Relaxed surfaces of Ga4SnSb2Te (I-42m)

Miller indices refer to the conventional cell with roughly a = 6.2 Å, c = 12.6 Å. A slab's termination, or an adsorbate's site, needn't be the most stable one. Unless it was free, the lattice is the bulk crystal's, which may come from another functional.

A (100) slab (16 Ga, 8 Sb, 4 Sn and 4 Te atoms), relaxed in r2SCAN+rVV10:
32
Lattice="6.0732 0 0 0 12.2049 0 0 0 26.3204" pbc="T T F"
Ga 4.367 1.727 7.949
Ga 1.706 10.477 7.949
Sb 2.654 3.523 8.363
Te 0 6.102 8.398
Sb 3.419 8.682 8.363
Sn 0 0 8.799
Ga 4.561 4.665 9.985
Ga 1.512 7.54 9.985
Ga 1.561 1.731 10.081
Ga 4.512 10.474 10.081
Te 3.037 0 11.615
Sb 5.982 3.104 11.628
Sn 3.037 6.102 11.562
Sb 0.091 9.101 11.628
Ga 1.572 4.583 13.071
Ga 4.501 7.622 13.071
Ga 4.609 1.52 13.249
Ga 1.465 10.685 13.249
Sb 2.945 2.998 14.692
Te 0 6.102 14.705
Sb 3.128 9.207 14.692
Sn 0 0 14.758
Ga 4.598 4.372 16.239
Ga 1.476 7.833 16.239
Ga 1.525 1.438 16.336
Ga 4.549 10.767 16.336
Sn 3.037 6.102 17.521
Te 3.037 0 17.922
Sb 5.691 2.58 17.958
Sb 0.383 9.625 17.958
Ga 1.331 4.375 18.371
Ga 4.743 7.83 18.371

A (100) slab (24 Ga, 12 Sb, 6 Sn and 6 Te atoms), relaxed in r2SCAN+rVV10 with the first 20 atoms held:
48
Lattice="6.0732 0 0 0 12.2049 0 0 0 32.3936" pbc="T T F"
Ga 1.571 4.559 13.107
Ga 4.502 7.646 13.107
Ga 4.608 1.543 13.213
Ga 1.465 10.662 13.213
Sn 0 0 14.678
Sb 3.037 3.051 14.678
Te 0 6.102 14.678
Sb 3.037 9.154 14.678
Ga 1.465 1.543 16.144
Ga 4.608 10.662 16.144
Ga 4.502 4.559 16.25
Ga 1.571 7.646 16.25
Te 3.037 0 17.715
Sb 0 3.051 17.715
Sn 3.037 6.102 17.715
Sb 0 9.154 17.715
Ga 1.571 4.559 19.18
Ga 4.502 7.646 19.18
Ga 4.608 1.543 19.286
Ga 1.465 10.662 19.286
Ga 4.372 1.744 7.94
Ga 1.702 10.461 7.94
Sb 2.66 3.536 8.374
Te 0 6.102 8.417
Sb 3.413 8.669 8.374
Sn 0 0 8.772
Ga 4.555 4.677 10.008
Ga 1.518 7.528 10.008
Ga 1.56 1.723 10.065
Ga 4.513 10.482 10.065
Te 3.037 0 11.608
Sb 6.002 3.108 11.614
Sn 3.037 6.102 11.606
Sb 0.071 9.097 11.614
Sn 0 0 20.788
Sb 2.966 2.994 20.78
Te 0 6.102 20.786
Sb 3.107 9.211 20.78
Ga 4.597 4.38 22.329
Ga 1.476 7.825 22.329
Ga 1.519 1.425 22.385
Ga 4.554 10.78 22.385
Sn 3.037 6.102 23.622
Te 3.037 0 23.977
Sb 5.697 2.567 24.02
Sb 0.377 9.638 24.02
Ga 1.335 4.359 24.453
Ga 4.738 7.846 24.453
